Relaxed crystal structures

DyMo2Fe10 (Immm), relaxed in r2SCAN:
{"group": "Immm", "cell": {"a": 4.839, "b": 8.518, "c": 8.585}, "sites": [["Dy", "2a", 0, 0, 0], ["Mo", "4i", 0, 0, 0.363], ["Fe", "4g", 0, 0.3545, 0], ["Fe", "4h", 0, 0.2975, 0.5], ["Fe", "4j", 0.5, 0, 0.2298], ["Fe", "8k", 0.25, 0.25, 0.25]]}

DyMo4Fe8 (I4/mmm), relaxed in r2SCAN:
{"group": "I4/mmm", "cell": {"a": 8.65, "c": 4.926}, "sites": [["Dy", "2a", 0, 0, 0], ["Mo", "8i", 0.3613, 0, 0], ["Fe", "8j", 0.2917, 0.5, 0], ["Fe", "8f", 0.25, 0.25, 0.25]]}

MoFe2Ru3 (R-3m), relaxed in r2SCAN:
{"group": "R-3m", "cell": {"a": 5.468, "c": 18.771}, "sites": [["Fe", "3a", 0, 0, 0], ["Fe", "9e", 0.5, 0, 0], ["Mo", "6c", 0, 0, 0.2193], ["Ru", "18h", 0.4993, 0.5007, 0.2242]]}

MoRe7Fe4 (R3m), relaxed in r2SCAN:
{"group": "R3m", "cell": {"a": 5.503, "c": 19.231}, "sites": [["Fe", "3a", 0, 0, 0], ["Fe", "9b", 0.5018, 0.4982, 0.0025], ["Mo", "3a", 0, 0, 0.2264], ["Re", "9b", 0.4994, 0.5006, 0.2247], ["Re", "3a", 0, 0, 0.7811], ["Re", "9b", 0.4999, 0.5001, 0.7765]]}

MoFe4Ir7 (R3m), relaxed in r2SCAN:
{"group": "R3m", "cell": {"a": 5.446, "c": 19.248}, "sites": [["Fe", "3a", 0, 0, 0], ["Fe", "9b", 0.501, 0.499, -0.0006], ["Mo", "3a", 0, 0, 0.22], ["Ir", "9b", 0.5007, 0.4993, 0.2253], ["Ir", "3a", 0, 0, 0.7741], ["Ir", "9b", 0.5017, 0.4983, 0.7748]]}

MoMn4Fe3 (R-3m), relaxed in r2SCAN:
{"group": "R-3m", "cell": {"a": 5.338, "c": 13.138}, "sites": [["Mo", "3a", 0, 0, 0], ["Fe", "9e", 0.5, 0, 0], ["Mn", "3b", 0, 0, 0.5], ["Mn", "9d", 0.5, 0, 0.5]]}

MoMn4Fe3 (Fmmm), relaxed in r2SCAN:
{"group": "Fmmm", "cell": {"a": 6.36, "b": 7.868, "c": 8.247}, "sites": [["Mo", "4a", 0, 0, 0], ["Mn", "8c", 0, 0.25, 0.25], ["Mn", "8d", 0.25, 0, 0.25], ["Fe", "4b", 0, 0, 0.5], ["Fe", "8e", 0.25, 0.25, 0]]}

MnFe (Cmmm), relaxed in r2SCAN:
{"group": "Cmmm", "cell": {"a": 3.031, "b": 3.967, "c": 4.186}, "sites": [["Mn", "2a", 0, 0, 0], ["Fe", "2c", 0.5, 0, 0.5]]}

MoMnFe (P4122), relaxed in r2SCAN:
{"group": "P4_122", "cell": {"a": 4.848, "c": 6.728}, "sites": [["Mn", "4a", 0, 0.2484, 0], ["Fe", "4b", 0.5, 0.2554, 0], ["Mo", "4c", 0.2552, 0.2552, 0.375]]}

MoFe2 (Fd-3m), relaxed in r2SCAN:
{"group": "Fd-3m", "origin": 2, "cell": {"a": 6.78}, "sites": [["Mo", "8a", 0.125, 0.125, 0.125], ["Fe", "16d", 0.5, 0.5, 0.5]]}

Ti3MoFe8 (R3m), relaxed in r2SCAN:
{"group": "R3m", "cell": {"a": 4.817, "c": 23.616}, "sites": [["Mo", "3a", 0, 0, 0], ["Ti", "3a", 0, 0, 0.1232], ["Ti", "3a", 0, 0, 0.5004], ["Ti", "3a", 0, 0, 0.6276], ["Fe", "3a", 0, 0, 0.3131], ["Fe", "3a", 0, 0, 0.8127], ["Fe", "9b", 0.4996, 0.5004, 0.0631], ["Fe", "9b", 0.4999, 0.5001, 0.5628]]}

Ta3MoFe8 (R3m), relaxed in r2SCAN:
{"group": "R3m", "cell": {"a": 4.84, "c": 23.668}, "sites": [["Mo", "3a", 0, 0, 0], ["Ta", "3a", 0, 0, 0.122], ["Ta", "3a", 0, 0, 0.5013], ["Ta", "3a", 0, 0, 0.6281], ["Fe", "3a", 0, 0, 0.313], ["Fe", "3a", 0, 0, 0.8131], ["Fe", "9b", 0.4997, 0.5003, 0.0633], ["Fe", "9b", 0.5, 0.5, 0.5626]]}

Mo2Fe3Si (P4332), relaxed in r2SCAN:
{"group": "P4_332", "cell": {"a": 6.741}, "sites": [["Mo", "8c", 0.0011, 0.0011, 0.0011], ["Si", "4b", 0.625, 0.625, 0.625], ["Fe", "12d", 0.125, 0.3758, 0.8742]]}
